Relaxed structures: P4/nmm BaZrN2(001) on Fd-3m Si(100)

4 cells of BaZrN2(001) on 5 of Si(100), with [010] along [01-3]; the film is strained by +3.1% and +3.1% in the plane and −2.7% along its normal. The learned potential PET-MAD placed the film on the substrate, for up to three pairs of terminations. DFT then relaxed up to 6 Å on each side of the interface, with the rest of the substrate held and the rest of the film rigid, and the same atoms of each slab alone.

The strained slab of P4/nmm BaZrN2(001) alone (24 Ba, 48 N and 24 Zr atoms), relaxed in r2SCAN+rVV10:
96
Lattice="3.8403 7.6806 0 -7.6806 3.8403 0 0 0 35.84" pbc="T T F"
Ba -1.363 4.796 6.956
Ba -5.202 6.719 6.955
Ba 0.626 8.602 6.955
Ba -3.212 10.525 6.955
N -0.504 1.596 7.168
N -4.343 3.515 7.168
N 1.39 5.449 7.168
N -2.449 7.369 7.168
Zr -0.463 1.7 9.119
Zr -4.303 3.62 9.119
Zr 1.449 5.544 9.119
Zr -2.391 7.464 9.119
N -2.394 2.643 9.806
N 0.492 3.615 9.816
N -6.234 4.563 9.805
N -3.348 5.536 9.817
N -0.478 6.485 9.805
N 2.408 7.458 9.817
N -4.318 8.405 9.805
N -1.432 9.378 9.817
Zr -1.431 4.572 10.499
Zr -5.271 6.492 10.499
Zr 0.488 8.413 10.499
Zr -3.353 10.334 10.499
N -1.433 4.567 12.469
N -5.273 6.487 12.469
N 0.487 8.408 12.469
N -3.353 10.328 12.469
Ba -0.477 1.69 12.606
Ba -4.317 3.61 12.606
Ba 1.443 5.53 12.606
Ba -2.397 7.45 12.606
Ba -1.437 4.571 15.138
Ba -5.277 6.491 15.138
Ba 0.483 8.411 15.138
Ba -3.357 10.332 15.138
N -0.474 1.685 15.276
N -4.314 3.606 15.276
N 1.446 5.526 15.276
N -2.394 7.446 15.276
Zr -0.475 1.687 17.25
Zr -4.315 3.607 17.25
Zr 1.446 5.527 17.25
Zr -2.395 7.447 17.25
N -2.394 2.648 17.941
N 0.486 3.608 17.941
N -6.234 4.568 17.941
N -3.354 5.528 17.941
N -0.474 6.488 17.941
N 2.407 7.449 17.941
N -4.314 8.408 17.941
N -1.434 9.369 17.941
Zr -1.435 4.569 18.63
Zr -5.275 6.489 18.63
Zr 0.485 8.409 18.63
Zr -3.355 10.329 18.63
N -1.433 4.567 20.603
N -5.273 6.487 20.603
N 0.487 8.408 20.603
N -3.353 10.328 20.603
Ba -0.477 1.69 20.74
Ba -4.317 3.61 20.74
Ba 1.443 5.53 20.74
Ba -2.397 7.45 20.74
Ba -1.437 4.571 23.273
Ba -5.277 6.491 23.273
Ba 0.483 8.411 23.273
Ba -3.357 10.332 23.273
N -0.474 1.685 23.41
N -4.314 3.606 23.41
N 1.446 5.526 23.41
N -2.394 7.446 23.41
Zr -0.474 1.686 25.381
Zr -4.315 3.606 25.381
Zr 1.446 5.527 25.381
Zr -2.394 7.447 25.381
N -2.393 2.644 26.06
N 0.488 3.603 26.062
N -6.234 4.564 26.06
N -3.352 5.523 26.062
N -0.473 6.484 26.06
N 2.408 7.443 26.062
N -4.314 8.405 26.06
N -1.432 9.363 26.062
Zr -1.434 4.566 26.748
Zr -5.274 6.486 26.748
Zr 0.486 8.406 26.748
Zr -3.354 10.326 26.748
N -1.433 4.559 28.707
N -5.273 6.479 28.707
N 0.487 8.399 28.707
N -3.353 10.32 28.707
Ba -0.476 1.692 28.973
Ba -4.316 3.613 28.973
Ba 1.444 5.533 28.973
Ba -2.396 7.453 28.973
